Relaxed structures from a DFT study of the reaction PH* → P* + H* (decomposition of an adsorbed fragment; the group's H moves to a surface Si atom that is two bonds from its site) bridging the two atoms of one dimer (Si and Si) on otherwise clean Si0.5Ge0.5(001)-2×1, strained to the lattice of Si (−2.0%)

They can include metastable forms and reference structures, such as a clean host or a free molecule. Learned potentials proposed many of the starting structures, and made any amorphous part.

A slab (Ge55H33PSi57), relaxed in r2SCAN+rVV10 with the first 64 atoms held:
146
Lattice="15.3748 0 0 0 15.3748 0 0 0 25" pbc="T T F"
H 1.922 0.803 6.033
H 5.766 0.766 6
H 9.609 0.803 6.033
H 13.453 0.766 6
H 1.922 3.04 6.033
H 9.609 3.04 6.033
H 5.766 3.078 6
H 13.453 3.078 6
H 1.922 4.647 6.033
H 5.766 4.647 6.033
H 9.609 4.61 6
H 13.453 4.61 6
H 1.922 6.884 6.033
H 5.766 6.884 6.033
H 9.609 6.921 6
H 13.453 6.921 6
H 1.922 8.453 6
H 5.766 8.453 6
H 9.609 8.453 6
H 13.453 8.491 6.033
H 13.453 10.728 6.033
H 1.922 10.765 6
H 5.766 10.765 6
H 9.609 10.765 6
H 1.922 12.335 6.033
H 5.766 12.335 6.033
H 9.609 12.297 6
H 13.453 12.335 6.033
H 1.922 14.571 6.033
H 5.766 14.571 6.033
H 9.609 14.609 6
H 13.453 14.571 6.033
Si 1.922 1.922 7.018
Ge 5.766 1.922 7.018
Si 9.609 1.922 7.018
Ge 13.453 1.922 7.018
Si 1.922 5.766 7.018
Si 5.766 5.766 7.018
Ge 9.609 5.766 7.018
Ge 13.453 5.766 7.018
Ge 1.922 9.609 7.018
Ge 5.766 9.609 7.018
Ge 9.609 9.609 7.018
Si 13.453 9.609 7.018
Si 1.922 13.453 7.018
Si 5.766 13.453 7.018
Ge 9.609 13.453 7.018
Si 13.453 13.453 7.018
Si 0 1.922 8.424
Ge 3.844 1.922 8.424
Si 7.687 1.922 8.424
Ge 11.531 1.922 8.424
Ge 0 5.766 8.424
Si 3.844 5.766 8.424
Ge 7.687 5.766 8.424
Ge 11.531 5.766 8.424
Ge 0 9.609 8.424
Si 3.844 9.609 8.424
Si 7.687 9.609 8.424
Si 11.531 9.609 8.424
Ge 0 13.453 8.424
Ge 3.844 13.453 8.424
Si 7.687 13.453 8.424
Si 11.531 13.453 8.424
Si 7.691 0.002 9.777
Si 15.344 0.028 9.806
Ge 7.623 3.817 9.836
Si 11.565 3.837 9.82
Ge 15.293 3.813 9.837
Si 3.851 3.87 9.787
Si 0.016 7.687 9.822
Ge 3.891 7.69 9.822
Ge 3.844 11.503 9.838
Si 7.667 11.532 9.784
Si 11.527 11.533 9.769
Si 15.339 11.534 9.818
Ge 3.872 0 9.867
Ge 7.712 7.712 9.857
Ge 11.567 7.716 9.856
Ge 11.578 15.343 9.864
Si 1.885 0.033 11.122
Ge 1.924 3.816 11.143
Ge 9.621 3.788 11.147
Si 1.931 7.72 11.128
Si 1.869 11.514 11.131
Si 9.6 11.528 11.085
Si 9.581 15.354 11.139
Si 9.645 7.708 11.22
Si 13.509 0.002 11.304
Si 13.398 3.812 11.295
Ge 5.686 3.855 11.323
Ge 13.525 7.707 11.318
Ge 5.785 11.523 11.31
Ge 13.42 11.549 11.262
Ge 5.834 15.372 11.312
Ge 5.8 7.706 11.365
Si 9.569 13.432 12.446
Si 1.921 1.888 12.508
Si 9.583 1.858 12.512
Ge 1.924 5.798 12.52
Si 1.905 9.619 12.471
Si 9.571 9.658 12.485
Ge 1.895 13.47 12.481
Ge 9.595 5.735 12.553
Si 13.429 1.915 12.688
Si 13.514 9.643 12.725
Si 13.481 13.473 12.712
Ge 5.707 1.92 12.803
Ge 13.523 5.723 12.763
Ge 5.788 5.765 12.843
Ge 5.771 13.449 12.816
Ge 5.779 9.636 12.861
Ge 11.443 1.842 14.035
Ge 0.041 2.04 14.023
Si 3.676 9.517 14.042
Ge 11.482 9.636 13.991
Si 0.108 9.706 14.011
Si 0.044 13.277 14.045
Ge 11.444 13.647 13.984
Si 3.672 1.787 14.069
Ge 7.764 2.009 14.128
Si 0.121 5.63 14.126
Si 7.855 9.755 14.09
Si 7.829 13.322 14.058
Si 3.719 13.621 14.084
Ge 7.811 5.656 14.209
Ge 11.519 5.775 14.154
Ge 3.758 5.948 14.183
Si 0.96 7.687 14.803
Ge 2.806 11.573 14.848
Si 8.702 15.337 14.817
Ge 2.815 3.847 14.914
Si 10.502 3.818 14.906
Ge 10.491 11.63 14.893
Ge 0.906 15.317 14.898
Si 10.734 7.742 15.172
Si 8.389 7.751 15.172
Si 0.507 11.492 15.534
Si 0.515 3.828 15.609
Si 3.154 7.805 15.604
Si 8.211 11.556 15.608
Ge 3.28 0.012 15.717
Ge 10.977 0.022 15.699
Ge 8.255 3.795 15.838
P 9.593 7.701 17.131
H 9.597 9.123 17.271

A slab (Ge55H33PSi57), relaxed in r2SCAN+rVV10 with the first 64 atoms held:
146
Lattice="15.3748 0 0 0 15.3748 0 0 0 25" pbc="T T F"
H 1.922 0.803 6.033
H 5.766 0.766 6
H 9.609 0.803 6.033
H 13.453 0.766 6
H 1.922 3.04 6.033
H 9.609 3.04 6.033
H 5.766 3.078 6
H 13.453 3.078 6
H 1.922 4.647 6.033
H 5.766 4.647 6.033
H 9.609 4.61 6
H 13.453 4.61 6
H 1.922 6.884 6.033
H 5.766 6.884 6.033
H 9.609 6.921 6
H 13.453 6.921 6
H 1.922 8.453 6
H 5.766 8.453 6
H 9.609 8.453 6
H 13.453 8.491 6.033
H 13.453 10.728 6.033
H 1.922 10.765 6
H 5.766 10.765 6
H 9.609 10.765 6
H 1.922 12.335 6.033
H 5.766 12.335 6.033
H 9.609 12.297 6
H 13.453 12.335 6.033
H 1.922 14.571 6.033
H 5.766 14.571 6.033
H 9.609 14.609 6
H 13.453 14.571 6.033
Si 1.922 1.922 7.018
Ge 5.766 1.922 7.018
Si 9.609 1.922 7.018
Ge 13.453 1.922 7.018
Si 1.922 5.766 7.018
Si 5.766 5.766 7.018
Ge 9.609 5.766 7.018
Ge 13.453 5.766 7.018
Ge 1.922 9.609 7.018
Ge 5.766 9.609 7.018
Ge 9.609 9.609 7.018
Si 13.453 9.609 7.018
Si 1.922 13.453 7.018
Si 5.766 13.453 7.018
Ge 9.609 13.453 7.018
Si 13.453 13.453 7.018
Si 0 1.922 8.424
Ge 3.844 1.922 8.424
Si 7.687 1.922 8.424
Ge 11.531 1.922 8.424
Ge 0 5.766 8.424
Si 3.844 5.766 8.424
Ge 7.687 5.766 8.424
Ge 11.531 5.766 8.424
Ge 0 9.609 8.424
Si 3.844 9.609 8.424
Si 7.687 9.609 8.424
Si 11.531 9.609 8.424
Ge 0 13.453 8.424
Ge 3.844 13.453 8.424
Si 7.687 13.453 8.424
Si 11.531 13.453 8.424
Si 7.669 0 9.791
Si 15.321 0.029 9.813
Ge 7.671 3.813 9.827
Si 11.606 3.843 9.825
Ge 15.333 3.815 9.842
Si 3.892 3.867 9.786
Ge 3.828 7.688 9.821
Si 15.339 7.687 9.829
Ge 3.877 11.504 9.833
Si 7.697 11.529 9.764
Si 11.562 11.533 9.774
Si 15.368 11.533 9.814
Ge 3.835 -0.001 9.873
Ge 7.673 7.715 9.855
Ge 11.53 7.719 9.854
Ge 11.549 15.343 9.86
Si 1.851 0.029 11.148
Ge 1.979 3.815 11.144
Ge 9.664 3.797 11.147
Si 1.867 7.716 11.143
Si 1.907 11.512 11.119
Si 9.621 11.526 11.067
Si 9.597 7.723 11.213
Si 9.561 15.348 11.154
Si 13.469 0.007 11.299
Ge 5.748 3.838 11.31
Si 13.447 3.829 11.306
Ge 5.74 7.7 11.342
Ge 13.467 7.714 11.332
Ge 5.838 11.529 11.287
Ge 13.471 11.545 11.271
Ge 5.791 15.368 11.318
Si 9.595 13.407 12.445
Si 1.925 1.897 12.524
Si 9.606 1.869 12.512
Ge 1.917 5.788 12.537
Ge 9.662 5.755 12.537
Si 1.905 9.629 12.468
Si 9.641 9.672 12.482
Ge 1.909 13.448 12.493
Si 13.445 1.922 12.684
Si 13.502 13.482 12.702
Ge 5.722 1.921 12.814
Ge 13.483 5.735 12.789
Ge 5.744 5.759 12.809
Ge 5.747 9.632 12.816
Si 13.484 9.649 12.751
Ge 5.794 13.434 12.812
Ge 0.043 1.868 14.041
Si 0.101 9.546 14.004
Si 3.671 9.708 14.039
Si 7.826 9.668 14.03
Ge 11.463 9.752 14.043
Ge 11.472 13.325 13.974
Ge 7.799 1.775 14.109
Si 3.69 1.999 14.083
Ge 11.477 2.065 14.057
Si 0.093 5.911 14.122
Si 3.746 13.277 14.079
Si 7.851 13.549 14.058
Si 0.05 13.57 14.07
Ge 3.756 5.635 14.222
Ge 11.467 5.662 14.167
Ge 7.781 5.8 14.15
Si 2.796 7.699 14.817
Si 0.95 11.564 14.781
Si 0.954 3.892 14.852
Si 8.792 11.599 14.854
Ge 2.856 15.311 14.882
Ge 10.55 15.366 14.856
Ge 8.797 3.793 15.019
Si 10.892 7.733 15.155
Si 8.542 7.782 15.174
Si 0.571 7.766 15.523
Si 8.269 15.3 15.605
Si 11.102 3.819 15.694
Ge 3.221 11.49 15.667
Ge 11.07 11.569 15.722
Ge 0.476 15.372 15.69
Ge 3.212 3.741 15.757
P 9.716 7.704 17.12
H 9.739 9.123 17.278

A slab (Ge55H33PSi57), relaxed in r2SCAN+rVV10 with the first 64 atoms held:
146
Lattice="15.3748 0 0 0 15.3748 0 0 0 25" pbc="T T F"
H 1.922 0.803 6.033
H 5.766 0.766 6
H 9.609 0.803 6.033
H 13.453 0.766 6
H 1.922 3.04 6.033
H 9.609 3.04 6.033
H 5.766 3.078 6
H 13.453 3.078 6
H 1.922 4.647 6.033
H 5.766 4.647 6.033
H 9.609 4.61 6
H 13.453 4.61 6
H 1.922 6.884 6.033
H 5.766 6.884 6.033
H 9.609 6.921 6
H 13.453 6.921 6
H 1.922 8.453 6
H 5.766 8.453 6
H 9.609 8.453 6
H 13.453 8.491 6.033
H 13.453 10.728 6.033
H 1.922 10.765 6
H 5.766 10.765 6
H 9.609 10.765 6
H 1.922 12.335 6.033
H 5.766 12.335 6.033
H 9.609 12.297 6
H 13.453 12.335 6.033
H 1.922 14.571 6.033
H 5.766 14.571 6.033
H 9.609 14.609 6
H 13.453 14.571 6.033
Si 1.922 1.922 7.018
Ge 5.766 1.922 7.018
Si 9.609 1.922 7.018
Ge 13.453 1.922 7.018
Si 1.922 5.766 7.018
Si 5.766 5.766 7.018
Ge 9.609 5.766 7.018
Ge 13.453 5.766 7.018
Ge 1.922 9.609 7.018
Ge 5.766 9.609 7.018
Ge 9.609 9.609 7.018
Si 13.453 9.609 7.018
Si 1.922 13.453 7.018
Si 5.766 13.453 7.018
Ge 9.609 13.453 7.018
Si 13.453 13.453 7.018
Si 0 1.922 8.424
Ge 3.844 1.922 8.424
Si 7.687 1.922 8.424
Ge 11.531 1.922 8.424
Ge 0 5.766 8.424
Si 3.844 5.766 8.424
Ge 7.687 5.766 8.424
Ge 11.531 5.766 8.424
Ge 0 9.609 8.424
Si 3.844 9.609 8.424
Si 7.687 9.609 8.424
Si 11.531 9.609 8.424
Ge 0 13.453 8.424
Ge 3.844 13.453 8.424
Si 7.687 13.453 8.424
Si 11.531 13.453 8.424
Si 7.671 0 9.795
Si 15.322 0.026 9.811
Ge 7.67 3.82 9.837
Si 11.594 3.849 9.833
Ge 15.336 3.812 9.838
Si 3.888 3.864 9.781
Ge 3.831 7.689 9.817
Si 15.35 7.688 9.82
Ge 3.876 11.503 9.833
Si 7.696 11.53 9.765
Si 11.561 11.532 9.775
Si 15.364 11.532 9.817
Ge 7.676 7.712 9.858
Ge 11.534 7.719 9.85
Ge 11.546 15.343 9.862
Ge 3.835 15.372 9.872
Si 1.85 0.025 11.146
Ge 1.979 3.81 11.144
Si 1.872 7.715 11.14
Si 1.906 11.51 11.119
Si 9.621 11.541 11.067
Ge 9.656 3.828 11.182
Si 9.606 7.731 11.215
Si 9.562 15.366 11.165
Ge 5.735 3.823 11.305
Si 13.447 3.813 11.291
Ge 5.737 7.693 11.337
Ge 13.48 7.717 11.31
Ge 5.836 11.521 11.288
Ge 13.465 11.54 11.277
Ge 5.79 15.361 11.318
Si 13.47 15.368 11.293
Si 1.922 1.892 12.522
Si 9.579 1.893 12.522
Ge 1.923 5.787 12.532
Si 1.902 9.626 12.466
Si 9.631 9.68 12.473
Ge 1.906 13.445 12.494
Si 9.596 13.419 12.456
Ge 9.649 5.809 12.6
Si 13.452 1.908 12.671
Ge 13.522 5.73 12.738
Si 13.476 9.634 12.749
Si 13.493 13.477 12.712
Ge 5.725 1.907 12.816
Ge 5.736 5.748 12.789
Ge 5.747 9.621 12.814
Ge 5.79 13.426 12.81
Ge 0.041 1.859 14.04
Ge 11.474 1.973 14.019
Si 0.095 9.541 13.999
Si 7.827 9.638 14.031
Si 3.669 9.698 14.034
Ge 11.443 9.717 14.037
Ge 11.47 13.292 14
Ge 7.795 1.818 14.114
Si 3.688 1.987 14.075
Ge 11.548 5.749 14.141
Ge 7.742 5.764 14.149
Si 0.101 5.908 14.11
Si 3.744 13.268 14.081
Si 7.845 13.522 14.06
Si 0.047 13.566 14.071
Ge 3.76 5.626 14.215
Si 0.954 3.886 14.841
Si 2.797 7.687 14.811
Si 0.945 11.558 14.78
Si 8.783 11.568 14.858
Ge 2.856 15.303 14.884
Ge 10.499 15.315 14.868
Si 8.435 7.741 15.245
Si 10.889 7.734 15.231
Ge 8.416 3.797 15.409
Si 10.854 3.838 15.361
Si 0.569 7.76 15.517
Si 8.223 15.303 15.58
Ge 3.211 3.733 15.747
Ge 3.217 11.479 15.665
Ge 11.056 11.52 15.734
Ge 0.474 15.366 15.692
H 11.455 3.736 16.719
P 9.676 7.452 17.016

A slab (Ge55H33PSi57), relaxed in r2SCAN+rVV10 with the first 64 atoms held:
146
Lattice="15.3748 0 0 0 15.3748 0 0 0 25" pbc="T T F"
H 1.922 0.803 6.033
H 5.766 0.766 6
H 9.609 0.803 6.033
H 13.453 0.766 6
H 1.922 3.04 6.033
H 9.609 3.04 6.033
H 5.766 3.078 6
H 13.453 3.078 6
H 1.922 4.647 6.033
H 5.766 4.647 6.033
H 9.609 4.61 6
H 13.453 4.61 6
H 1.922 6.884 6.033
H 5.766 6.884 6.033
H 9.609 6.921 6
H 13.453 6.921 6
H 1.922 8.453 6
H 5.766 8.453 6
H 9.609 8.453 6
H 13.453 8.491 6.033
H 13.453 10.728 6.033
H 1.922 10.765 6
H 5.766 10.765 6
H 9.609 10.765 6
H 1.922 12.335 6.033
H 5.766 12.335 6.033
H 9.609 12.297 6
H 13.453 12.335 6.033
H 1.922 14.571 6.033
H 5.766 14.571 6.033
H 9.609 14.609 6
H 13.453 14.571 6.033
Si 1.922 1.922 7.018
Ge 5.766 1.922 7.018
Si 9.609 1.922 7.018
Ge 13.453 1.922 7.018
Si 1.922 5.766 7.018
Si 5.766 5.766 7.018
Ge 9.609 5.766 7.018
Ge 13.453 5.766 7.018
Ge 1.922 9.609 7.018
Ge 5.766 9.609 7.018
Ge 9.609 9.609 7.018
Si 13.453 9.609 7.018
Si 1.922 13.453 7.018
Si 5.766 13.453 7.018
Ge 9.609 13.453 7.018
Si 13.453 13.453 7.018
Si 0 1.922 8.424
Ge 3.844 1.922 8.424
Si 7.687 1.922 8.424
Ge 11.531 1.922 8.424
Ge 0 5.766 8.424
Si 3.844 5.766 8.424
Ge 7.687 5.766 8.424
Ge 11.531 5.766 8.424
Ge 0 9.609 8.424
Si 3.844 9.609 8.424
Si 7.687 9.609 8.424
Si 11.531 9.609 8.424
Ge 0 13.453 8.424
Ge 3.844 13.453 8.424
Si 7.687 13.453 8.424
Si 11.531 13.453 8.424
Si 7.672 0.001 9.779
Si 15.327 0.026 9.805
Ge 7.658 3.818 9.827
Si 11.59 3.842 9.823
Ge 15.325 3.816 9.841
Si 3.883 3.867 9.782
Ge 3.843 7.689 9.823
Si 15.356 7.691 9.819
Ge 3.866 11.502 9.83
Si 7.698 11.528 9.768
Si 11.549 11.532 9.782
Si 15.351 11.536 9.821
Ge 7.7 7.707 9.88
Ge 11.531 7.718 9.863
Ge 11.56 15.343 9.854
Ge 3.827 15.371 9.869
Si 1.847 0.024 11.15
Ge 1.971 3.813 11.14
Si 1.878 7.717 11.139
Si 1.897 11.509 11.116
Si 9.611 11.51 11.09
Si 9.566 15.341 11.132
Ge 9.647 3.814 11.15
Si 13.485 -0.001 11.287
Ge 5.732 3.846 11.306
Si 13.431 3.83 11.297
Ge 5.75 7.7 11.349
Si 9.628 7.712 11.273
Ge 13.487 7.748 11.309
Ge 5.827 11.507 11.274
Ge 13.452 11.563 11.288
Ge 5.792 15.36 11.295
Si 9.648 13.423 12.438
Si 1.919 1.896 12.52
Si 9.598 1.866 12.477
Ge 1.921 5.787 12.529
Si 1.905 9.627 12.466
Si 9.641 9.67 12.549
Ge 1.899 13.441 12.496
Ge 9.605 5.724 12.629
Si 13.453 1.919 12.655
Ge 13.519 5.764 12.736
Si 13.463 13.501 12.729
Ge 5.691 1.904 12.78
Ge 5.746 5.76 12.815
Ge 5.763 9.631 12.829
Si 13.472 9.661 12.76
Ge 5.762 13.425 12.776
Ge 11.467 1.844 13.983
Ge 0.036 1.871 14.032
Si 0.099 9.558 13.994
Si 3.673 9.704 14.031
Si 7.827 13.375 14.005
Ge 11.432 13.478 14.03
Ge 7.766 1.872 14.064
Si 3.68 1.995 14.08
Si 0.1 5.93 14.111
Si 7.812 9.585 14.104
Ge 11.477 9.767 14.101
Si 3.738 13.268 14.082
Si 0.033 13.578 14.069
Ge 3.752 5.637 14.213
Ge 7.739 5.805 14.208
Ge 11.587 5.955 14.204
Si 0.942 3.901 14.836
Si 2.792 7.7 14.814
Si 0.943 11.577 14.779
Si 8.835 15.284 14.844
Si 10.762 3.899 14.857
Si 8.867 11.495 14.872
Ge 2.853 15.306 14.882
Ge 8.422 3.806 15.395
Si 8.441 7.747 15.383
Si 10.81 7.864 15.356
Si 0.565 7.78 15.519
Ge 0.472 0.004 15.686
Ge 3.2 3.747 15.746
Ge 3.216 11.481 15.665
Ge 11.118 11.642 15.733
Ge 11.095 15.366 15.665
H 8.093 3.68 16.885
P 9.653 7.781 17.199

A slab (Ge55H33PSi57), relaxed in r2SCAN+rVV10 with the first 64 atoms held:
146
Lattice="15.3748 0 0 0 15.3748 0 0 0 25" pbc="T T F"
H 1.922 0.803 6.033
H 5.766 0.766 6
H 9.609 0.803 6.033
H 13.453 0.766 6
H 1.922 3.04 6.033
H 9.609 3.04 6.033
H 5.766 3.078 6
H 13.453 3.078 6
H 1.922 4.647 6.033
H 5.766 4.647 6.033
H 9.609 4.61 6
H 13.453 4.61 6
H 1.922 6.884 6.033
H 5.766 6.884 6.033
H 9.609 6.921 6
H 13.453 6.921 6
H 1.922 8.453 6
H 5.766 8.453 6
H 9.609 8.453 6
H 13.453 8.491 6.033
H 13.453 10.728 6.033
H 1.922 10.765 6
H 5.766 10.765 6
H 9.609 10.765 6
H 1.922 12.335 6.033
H 5.766 12.335 6.033
H 9.609 12.297 6
H 13.453 12.335 6.033
H 1.922 14.571 6.033
H 5.766 14.571 6.033
H 9.609 14.609 6
H 13.453 14.571 6.033
Si 1.922 1.922 7.018
Ge 5.766 1.922 7.018
Si 9.609 1.922 7.018
Ge 13.453 1.922 7.018
Si 1.922 5.766 7.018
Si 5.766 5.766 7.018
Ge 9.609 5.766 7.018
Ge 13.453 5.766 7.018
Ge 1.922 9.609 7.018
Ge 5.766 9.609 7.018
Ge 9.609 9.609 7.018
Si 13.453 9.609 7.018
Si 1.922 13.453 7.018
Si 5.766 13.453 7.018
Ge 9.609 13.453 7.018
Si 13.453 13.453 7.018
Si 0 1.922 8.424
Ge 3.844 1.922 8.424
Si 7.687 1.922 8.424
Ge 11.531 1.922 8.424
Ge 0 5.766 8.424
Si 3.844 5.766 8.424
Ge 7.687 5.766 8.424
Ge 11.531 5.766 8.424
Ge 0 9.609 8.424
Si 3.844 9.609 8.424
Si 7.687 9.609 8.424
Si 11.531 9.609 8.424
Ge 0 13.453 8.424
Ge 3.844 13.453 8.424
Si 7.687 13.453 8.424
Si 11.531 13.453 8.424
Si 7.672 -0.001 9.796
Si 15.318 0.025 9.814
Ge 7.679 3.828 9.848
Ge 15.341 3.809 9.831
Si 3.883 3.86 9.774
Si 11.595 3.856 9.844
Ge 3.823 7.691 9.812
Ge 7.662 7.713 9.849
Ge 11.536 7.716 9.845
Si 15.346 7.686 9.82
Ge 3.884 11.502 9.838
Si 7.695 11.531 9.768
Si 11.567 11.533 9.771
Si 15.369 11.531 9.817
Ge 11.546 15.345 9.863
Ge 3.839 15.372 9.876
Si 1.85 0.025 11.146
Ge 1.977 3.807 11.143
Si 1.868 7.721 11.139
Si 1.911 11.512 11.12
Si 9.628 11.575 11.058
Ge 9.664 3.84 11.223
Si 9.599 7.766 11.186
Si 9.563 15.362 11.163
Ge 5.73 3.802 11.291
Si 13.457 3.789 11.287
Ge 5.728 7.709 11.329
Ge 13.474 7.703 11.312
Ge 5.839 11.525 11.302
Ge 13.469 11.535 11.274
Ge 5.794 15.342 11.326
Si 13.466 15.355 11.3
Si 9.608 9.704 12.438
Si 1.922 1.891 12.525
Si 9.595 1.878 12.541
Ge 1.917 5.788 12.519
Si 1.898 9.629 12.473
Ge 1.907 13.447 12.496
Si 9.58 13.433 12.471
Ge 9.64 5.887 12.626
Si 13.442 1.892 12.681
Ge 5.689 5.737 12.741
Ge 13.535 5.703 12.728
Si 13.466 9.621 12.739
Si 13.473 13.462 12.719
Ge 5.721 1.899 12.817
Ge 5.761 9.616 12.831
Ge 5.818 13.423 12.843
Ge 0.036 1.838 14.044
Si 0.082 9.527 14.001
Si 3.673 9.702 14.039
Si 7.867 9.727 14.005
Ge 11.415 9.741 13.996
Ge 11.456 13.219 14.004
Ge 7.779 1.734 14.142
Si 3.686 1.981 14.081
Ge 11.474 1.98 14.052
Ge 7.661 5.765 14.141
Si 0.108 5.885 14.102
Si 3.75 13.263 14.078
Si 7.885 13.443 14.079
Si 0.04 13.547 14.06
Ge 3.744 5.625 14.207
Ge 11.575 5.587 14.155
Si 0.956 3.86 14.841
Si 2.792 7.692 14.806
Si 0.936 11.543 14.781
Ge 2.855 15.291 14.884
Ge 10.54 15.276 14.86
Ge 8.763 3.78 15
Si 10.987 7.675 15.104
Si 8.383 7.758 15.161
Si 8.497 11.549 15.323
Si 0.563 7.741 15.51
Si 11.069 3.764 15.637
Si 8.264 15.238 15.594
Ge 3.213 3.731 15.748
Ge 3.208 11.481 15.665
Ge 0.471 15.342 15.689
Ge 10.982 11.478 15.753
H 7.742 11.51 16.612
P 9.695 7.174 16.769

A slab (Ge55H33PSi57), relaxed in r2SCAN+rVV10 with the first 64 atoms held:
146
Lattice="15.3748 0 0 0 15.3748 0 0 0 25" pbc="T T F"
H 1.922 0.803 6.033
H 5.766 0.766 6
H 9.609 0.803 6.033
H 13.453 0.766 6
H 1.922 3.04 6.033
H 9.609 3.04 6.033
H 5.766 3.078 6
H 13.453 3.078 6
H 1.922 4.647 6.033
H 5.766 4.647 6.033
H 9.609 4.61 6
H 13.453 4.61 6
H 1.922 6.884 6.033
H 5.766 6.884 6.033
H 9.609 6.921 6
H 13.453 6.921 6
H 1.922 8.453 6
H 5.766 8.453 6
H 9.609 8.453 6
H 13.453 8.491 6.033
H 13.453 10.728 6.033
H 1.922 10.765 6
H 5.766 10.765 6
H 9.609 10.765 6
H 1.922 12.335 6.033
H 5.766 12.335 6.033
H 9.609 12.297 6
H 13.453 12.335 6.033
H 1.922 14.571 6.033
H 5.766 14.571 6.033
H 9.609 14.609 6
H 13.453 14.571 6.033
Si 1.922 1.922 7.018
Ge 5.766 1.922 7.018
Si 9.609 1.922 7.018
Ge 13.453 1.922 7.018
Si 1.922 5.766 7.018
Si 5.766 5.766 7.018
Ge 9.609 5.766 7.018
Ge 13.453 5.766 7.018
Ge 1.922 9.609 7.018
Ge 5.766 9.609 7.018
Ge 9.609 9.609 7.018
Si 13.453 9.609 7.018
Si 1.922 13.453 7.018
Si 5.766 13.453 7.018
Ge 9.609 13.453 7.018
Si 13.453 13.453 7.018
Si 0 1.922 8.424
Ge 3.844 1.922 8.424
Si 7.687 1.922 8.424
Ge 11.531 1.922 8.424
Ge 0 5.766 8.424
Si 3.844 5.766 8.424
Ge 7.687 5.766 8.424
Ge 11.531 5.766 8.424
Ge 0 9.609 8.424
Si 3.844 9.609 8.424
Si 7.687 9.609 8.424
Si 11.531 9.609 8.424
Ge 0 13.453 8.424
Ge 3.844 13.453 8.424
Si 7.687 13.453 8.424
Si 11.531 13.453 8.424
Si 7.671 0.001 9.793
Si 15.323 0.026 9.81
Ge 7.672 3.823 9.845
Si 11.595 3.849 9.831
Ge 15.339 3.812 9.835
Si 3.889 3.863 9.781
Ge 3.825 7.69 9.816
Si 15.345 7.688 9.821
Ge 3.877 11.502 9.833
Si 7.694 11.53 9.764
Si 11.56 11.532 9.774
Si 15.366 11.533 9.814
Ge 7.673 7.712 9.86
Ge 11.527 7.716 9.855
Ge 11.548 15.343 9.859
Ge 3.839 15.373 9.873
Si 1.851 0.03 11.143
Ge 1.978 3.812 11.144
Si 1.867 7.722 11.14
Si 1.906 11.513 11.118
Si 9.618 11.541 11.067
Ge 9.669 3.826 11.192
Si 9.602 7.731 11.227
Si 9.566 15.362 11.157
Ge 5.732 3.82 11.307
Si 13.449 3.812 11.284
Ge 5.729 7.698 11.333
Ge 13.473 7.715 11.312
Ge 5.835 11.524 11.287
Ge 13.468 11.541 11.27
Ge 5.791 15.365 11.32
Si 13.471 15.365 11.29
Si 1.918 1.894 12.526
Si 9.551 1.883 12.517
Ge 1.909 5.791 12.524
Si 1.903 9.631 12.47
Si 9.64 9.684 12.477
Si 9.598 13.419 12.453
Ge 1.908 13.45 12.488
Ge 9.554 5.806 12.621
Si 13.454 1.907 12.66
Ge 13.507 5.722 12.737
Si 13.479 9.639 12.74
Si 13.492 13.473 12.707
Ge 5.726 1.908 12.826
Ge 5.719 5.752 12.781
Ge 5.748 9.623 12.812
Ge 5.793 13.428 12.811
Ge 0.032 1.846 14.043
Ge 11.472 1.987 13.995
Si 0.092 9.534 14.001
Si 7.827 9.617 14.028
Si 3.672 9.705 14.039
Ge 11.46 9.724 14.037
Ge 11.471 13.295 13.997
Ge 7.795 1.817 14.128
Si 3.686 1.996 14.079
Ge 11.532 5.74 14.142
Si 0.091 5.897 14.102
Si 3.743 13.279 14.075
Si 7.848 13.523 14.06
Si 0.049 13.553 14.06
Ge 3.742 5.635 14.202
Ge 7.683 5.76 14.192
Si 0.943 3.873 14.838
Si 2.79 7.696 14.813
Si 0.947 11.548 14.778
Si 8.784 11.555 14.845
Ge 2.849 15.311 14.882
Ge 10.518 15.326 14.862
Si 10.888 7.743 15.197
Si 10.835 3.833 15.313
Si 8.437 7.733 15.269
Ge 8.401 3.796 15.421
Si 0.559 7.749 15.51
Si 8.241 15.299 15.592
Ge 3.201 3.745 15.742
Ge 3.219 11.49 15.662
Ge 11.053 11.523 15.731
Ge 0.465 15.35 15.69
H 7.904 3.768 16.87
P 9.7 7.512 17.01
